Relaxed surfaces of DyAlO3 (Pnma)

Miller indices refer to the conventional cell with roughly a = 5.3 Å, b = 7.4 Å, c = 5.2 Å. A slab's termination, or an adsorbate's site, needn't be the most stable one. Unless it was free, the lattice is the bulk crystal's, which may come from another functional.

A (100) slab (8 Al, 8 Dy and 24 O atoms), relaxed in r2SCAN:
40
Lattice="5.1708 0 0 0 7.3709 0 0 0 25.5202" pbc="T T F"
O 0.952 3.81 7.856
O 0.952 7.246 7.856
Dy 0.152 1.843 8.487
O 3.026 5.528 8.553
O 2.352 1.843 8.793
Al 2.462 3.794 8.86
Dy 0.036 5.528 8.916
Al 2.462 7.263 8.86
O 4.09 0.301 9.786
O 4.09 3.384 9.786
O 1.552 4.014 10.418
O 1.552 7.043 10.418
Dy 2.708 1.843 11.09
O 4.728 5.528 11.285
O 0.426 1.843 11.448
Al 5.162 3.718 11.395
Al 5.162 7.339 11.395
Dy 2.538 5.528 11.798
O 3.65 0.32 12.498
O 3.65 3.365 12.498
O 1.065 4.006 13.022
O 1.065 7.051 13.022
Dy 5.123 1.843 13.722
Al 2.577 0.032 14.125
Al 2.577 3.653 14.125
O 3.012 5.528 14.072
O 2.143 1.843 14.235
Dy 0.122 5.528 14.43
O 4.137 0.328 15.102
O 4.137 3.357 15.102
O 1.505 3.986 15.734
O 1.505 7.07 15.734
Dy 2.622 1.843 16.604
Al 5.047 0.108 16.66
Al 5.047 3.577 16.66
O 4.938 5.528 16.727
O 0.441 1.843 16.968
Dy 2.737 5.528 17.033
O 3.537 0.124 17.665
O 3.537 3.561 17.665

A (121) slab (16 Al, 16 Dy and 48 O atoms), relaxed in r2SCAN:
80
Lattice="7.4181 0 0 -0.2095 10.4553 0 0 0 25.4658" pbc="T T F"
O 3.652 1.653 7.844
O 7.303 3.473 7.878
O 3.792 6.88 7.897
O -0.163 8.678 7.88
O 1.884 5.075 8.414
Dy 1.877 2.715 8.625
Dy 5.498 2.616 8.721
O 5.744 0.329 8.824
Dy 1.935 7.778 8.788
O 1.832 10.063 8.801
Al 3.799 0.162 8.875
Al 0.104 4.979 8.889
Al 3.642 5.388 8.915
Dy 5.627 7.646 8.881
Al -0.078 10.169 8.862
O 5.58 5.193 9.057
O 3.554 3.69 9.802
O 0.191 6.666 9.76
O 3.965 8.939 9.803
O 0.507 1.396 9.864
O 3.297 6.349 10.39
O 3.626 1.025 10.467
O 0.338 4.089 10.451
O 7.106 9.317 10.451
O 5.686 2.533 10.978
Dy 1.785 0.054 11.327
Dy 5.596 0.099 11.253
Al 0.115 2.541 11.431
Al 3.846 2.594 11.43
O 5.565 7.34 11.384
Al -0.009 7.758 11.413
Al 3.704 7.824 11.395
O 1.837 8.244 11.43
Dy 5.873 5.091 11.493
Dy 2.051 5.013 11.626
O 1.983 2.587 11.848
O 4.054 4.172 12.421
O 7.289 0.994 12.466
O 0.348 6.226 12.462
O 4.093 9.275 12.534
O 7.139 3.685 12.931
O 4.153 1.51 13
O 3.466 6.734 13.004
O 7.178 8.788 13.044
O 1.831 10.373 13.618
Dy 1.763 7.947 13.84
O 1.976 4.716 14.036
Dy 5.359 7.869 13.973
Al -0.032 10.366 14.036
Al 3.698 10.419 14.035
Dy 2.238 2.45 14.138
Al 0.11 5.136 14.07
Al 3.822 5.201 14.053
O 5.667 5.619 14.082
Dy 5.846 2.405 14.213
O 5.546 10.426 14.488
O 0.398 1.479 14.999
O 4.126 3.643 15.015
O 3.476 8.871 15.014
O 0.517 6.611 15.076
O 3.516 1.109 15.602
O 7.267 4.021 15.663
O 3.622 6.293 15.706
O 0.26 9.27 15.663
O 5.652 7.767 16.409
O 5.698 2.176 16.641
Al 0.224 2.342 16.59
Al 3.892 2.791 16.604
Dy 5.605 5.314 16.585
Al 0.172 7.572 16.551
Al 3.71 7.981 16.577
O 1.982 2.897 16.665
Dy 1.879 5.182 16.678
Dy 5.734 10.343 16.745
Dy 1.937 10.244 16.841
O 1.929 7.884 17.052
O 0.371 0.851 17.622
O 3.976 4.281 17.586
O 0.022 6.08 17.569
O 3.929 9.486 17.588

A (001) slab (8 Al, 8 Dy and 24 O atoms), relaxed in r2SCAN:
40
Lattice="5.3189 0 0 0 7.3709 0 0 0 25.2359" pbc="T T F"
O 4.352 0.135 7.849
O 4.352 3.551 7.849
O 2.673 5.528 8.383
Dy 0.1 1.843 8.666
Dy 5.058 5.528 8.652
Al 2.805 3.733 8.813
Al 2.805 7.323 8.813
O 2.434 1.843 8.897
O 1.124 3.971 9.765
O 1.124 7.086 9.765
O 3.734 3.978 10.36
O 3.734 7.078 10.36
O 5.154 1.843 10.866
Dy 2.339 5.528 11.242
Al 5.314 0.005 11.325
Al 5.314 3.681 11.325
Dy 2.896 1.843 11.36
O 0.119 5.528 11.759
O 1.54 0.353 12.375
O 1.54 3.333 12.375
O 4.2 0.353 12.861
O 4.2 3.333 12.861
O 2.778 5.528 13.477
Al 2.654 0.005 13.911
Dy 0.236 1.843 13.876
Al 2.654 3.681 13.911
Dy 4.999 5.528 13.994
O 2.494 1.843 14.37
O 1.074 3.978 14.876
O 1.074 7.078 14.876
O 3.783 3.971 15.471
O 3.783 7.086 15.471
O 5.093 1.843 16.338
Al 0.146 3.733 16.423
Al 0.146 7.323 16.423
Dy 2.759 1.843 16.57
Dy 2.399 5.528 16.584
O 0.013 5.528 16.853
O 1.693 0.135 17.387
O 1.693 3.551 17.387

A (120) slab (16 Al, 16 Dy and 48 O atoms), relaxed in r2SCAN:
80
Lattice="5.1708 0 0 0 12.942 0 0 0 27.1776" pbc="T T F"
O 3.204 11.762 7.606
O 1.674 5.479 7.768
Dy 2.6 9.798 8.174
O 4.722 3.573 8.411
O 3.918 7.81 8.419
O 0.467 9.987 8.421
Al 2.639 0.169 8.519
Dy 2.586 3.602 8.466
Al 2.618 6.668 8.589
O 1.564 1.563 8.684
O 4.089 0.846 9.257
O 1.421 7.651 9.421
Al 0.02 2.294 9.647
Dy 0.164 5.558 9.692
Al 5.105 8.734 9.707
Dy 5.041 11.729 9.653
O 3.139 5.477 9.819
O 2.044 12.15 9.939
O 3.586 9.901 10.128
O 1.2 3.714 10.386
O 3.709 3.017 10.752
O 1.029 9.842 10.997
O 4.658 7.575 11.153
Dy 2.671 1.082 11.271
O 0.468 1.329 11.339
Al 2.637 4.472 11.349
Al 2.534 10.955 11.368
Dy 2.463 7.948 11.524
O 4.085 12.031 11.677
O 1.493 5.913 11.896
O 4.08 5.169 12.283
O 1.52 12.028 12.51
Dy 5.13 3.189 12.634
Al 0.032 0.17 12.807
Al 5.131 6.629 12.753
O 3.011 9.786 12.775
O 2.159 3.476 12.893
Dy 0.043 10.107 13.003
O 3.725 1.276 13.226
O 1.028 8.096 13.452
O 3.613 7.38 13.726
O 1.14 1.257 13.952
Dy 2.629 5.369 14.174
O 4.745 12 14.285
Al 2.617 2.364 14.371
O 0.425 5.69 14.403
Al 2.546 8.846 14.425
Dy 2.545 12.287 14.544
O 4.105 3.447 14.668
O 1.495 10.307 14.894
O 4.079 9.563 15.282
O 1.5 3.445 15.501
Dy 5.048 7.528 15.654
O 3.053 1.205 15.839
Al 5.12 4.521 15.809
Al 0.052 11.004 15.829
Dy 0.086 1.452 15.906
O 2.073 7.901 16.025
O 3.614 5.634 16.181
O 1.124 12.459 16.425
O 3.786 11.762 16.792
O 1.001 5.575 17.05
O 4.629 3.326 17.239
O 0.554 9.999 17.359
Al 2.606 0.24 17.531
Dy 2.456 3.747 17.525
Al 2.519 6.742 17.471
Dy 2.749 9.918 17.486
O 4.007 7.825 17.757
O 1.504 1.688 17.92
O 4.149 0.971 18.494
Al 0.033 8.808 18.588
Al 0.054 2.365 18.659
Dy 0 11.874 18.712
O 3.052 5.489 18.757
O 1.333 7.666 18.759
O 2.137 11.903 18.766
Dy 0.015 5.677 19.003
O 4.26 9.997 19.41
O 0.619 3.714 19.571
